Relaxed point defects in ZrTi2O6 (P1)

Each is one defect in a periodic cell, named by the atoms that it adds and removes. Nearby atoms may have rearranged, and its site needn't be the most stable one. Unless it was free, the lattice is the bulk crystal's, which may come from another functional.

One O vacancy (O95Ti32Zr16, net moment 2 μB), relaxed in r2SCAN:
143
Lattice="9.4366 -5.5434 -0.0005 18.8855 0.0012 0.0008 9.7491 -5.5308 14.9978" pbc="T T T"
Ti 16.492 -2.895 0.027
Ti 11.774 -2.906 0.075
Ti 21.272 -2.912 0.055
O 5.857 -1.789 0.819
O 15.242 -1.78 0.844
O 20.033 -1.756 0.838
O 10.528 -1.729 0.805
O 15.603 -4.479 0.925
O 25.089 -4.515 0.93
O 20.343 -4.494 0.958
O 10.858 -4.439 1.098
O 22.5 -3.323 1.536
O 8.278 -3.243 1.53
O 17.822 -5.928 1.609
O 12.964 -3.273 1.646
O 17.721 -3.229 1.567
O 13.21 -6.093 1.657
O 27.35 -6.015 1.72
O 22.604 -6.043 1.757
Ti 9.243 -1.807 2.243
Ti 12.042 -5.014 2.444
Ti 4.874 -2.204 2.449
Ti 21.346 -4.874 2.521
Ti 26.103 -4.885 2.507
Ti 18.986 -2.158 2.464
Ti 14.203 -2.117 2.461
Ti 16.509 -4.695 2.588
O 20.142 -6.165 3.196
O 15.404 -6.048 3.232
O 24.867 -6.063 3.257
O 10.718 -6.048 3.256
O 6.088 -3.237 3.341
O 15.495 -3.221 3.339
O 20.263 -3.246 3.348
O 8.279 -4.473 4.048
O 8.583 -1.848 4.027
O 17.697 -4.5 4.064
O 22.353 -4.483 4.083
O 12.816 -4.409 4.068
O 3.783 -1.805 4.07
O 13.241 -1.823 4.146
O 17.989 -1.814 4.088
Zr 14.291 -5.653 4.932
Zr 19.086 -5.688 4.921
Zr 23.78 -5.632 4.949
Zr 28.508 -5.682 4.95
Ti 7.265 -2.923 4.988
Ti 16.704 -2.931 5.006
Ti 21.392 -2.891 5.001
Ti 12.154 -2.878 5.299
O 10.975 -4.397 5.814
O 15.654 -4.443 5.812
O 20.382 -4.438 5.822
O 25.134 -4.423 5.821
O 15.425 -7.256 5.92
O 20.219 -7.305 5.914
O 29.634 -7.297 5.927
O 24.914 -7.252 5.974
O 13.255 -6.094 6.628
O 18.017 -6.124 6.607
O 22.708 -6.12 6.638
O 22.534 -3.246 6.586
O 27.464 -6.105 6.659
O 13.157 -3.277 6.72
O 8.39 -3.238 6.668
O 17.809 -3.244 6.681
Ti 14.316 -7.608 7.447
Ti 19.005 -7.631 7.52
Ti 28.412 -7.64 7.528
Ti 23.873 -7.527 7.539
Zr 16.676 -4.942 7.548
Zr 11.91 -4.972 7.62
Zr 21.389 -4.897 7.557
Zr 26.142 -4.888 7.562
O 15.199 -5.996 8.432
O 19.946 -6.002 8.433
O 6.112 -3.195 8.371
O 10.851 -3.209 8.385
O 15.568 -3.214 8.386
O 20.271 -3.198 8.385
O 10.466 -6.016 8.487
O 24.679 -5.982 8.462
O 17.828 -7.258 9.105
O 27.263 -7.269 9.131
O 13.075 -7.218 9.107
O 22.57 -7.229 9.158
O 8.263 -4.473 9.304
O 12.971 -4.471 9.304
O 17.714 -4.491 9.275
O 22.446 -4.447 9.279
Ti 16.616 -8.358 9.943
Ti 21.372 -8.342 9.945
Ti 30.767 -8.321 9.934
Ti 26.058 -8.366 9.964
Ti 14.263 -5.644 10.053
Ti 19.003 -5.634 10.054
Ti 23.689 -5.612 10.078
Ti 28.422 -5.625 10.119
O 15.314 -7.262 10.745
O 20.047 -7.272 10.755
O 24.779 -7.259 10.784
O 29.475 -7.257 10.8
O 15.441 -4.479 10.926
O 20.152 -4.471 10.941
O 10.673 -4.459 11.019
O 24.847 -4.449 10.972
O 17.506 -8.765 11.594
O 22.23 -8.766 11.634
O 26.974 -8.769 11.593
O 31.656 -8.753 11.594
O 17.924 -6.016 11.644
O 13.197 -6.005 11.665
O 22.641 -6.003 11.656
O 27.338 -6.02 11.673
Ti 16.692 -4.866 12.396
Ti 21.413 -4.843 12.42
Zr 19.07 -7.859 12.486
Zr 14.331 -7.835 12.475
Zr 23.762 -7.784 12.518
Zr 28.484 -7.811 12.544
Ti 11.972 -4.876 12.479
Ti 26.105 -4.865 12.459
O 15.534 -6.128 13.213
O 20.262 -6.133 13.205
O 10.797 -6.126 13.289
O 24.937 -6.091 13.289
O 15.628 -8.959 13.549
O 20.322 -9 13.64
O 25.031 -8.972 13.555
O 29.742 -9.033 13.61
O 31.99 -9.96 13.947
O 27.239 -9.922 13.936
O 17.832 -9.962 13.952
O 22.51 -9.998 14.036
O 13.308 -7.27 14.195
O 18.03 -7.233 14.179
O 27.444 -7.224 14.236
O 22.714 -7.26 14.252
Zr 28.708 -10.967 14.814
Zr 14.56 -5.537 14.886
Zr 19.232 -11.026 14.979
Zr 33.355 -11.043 14.995
Ti 16.84 -8.444 14.983
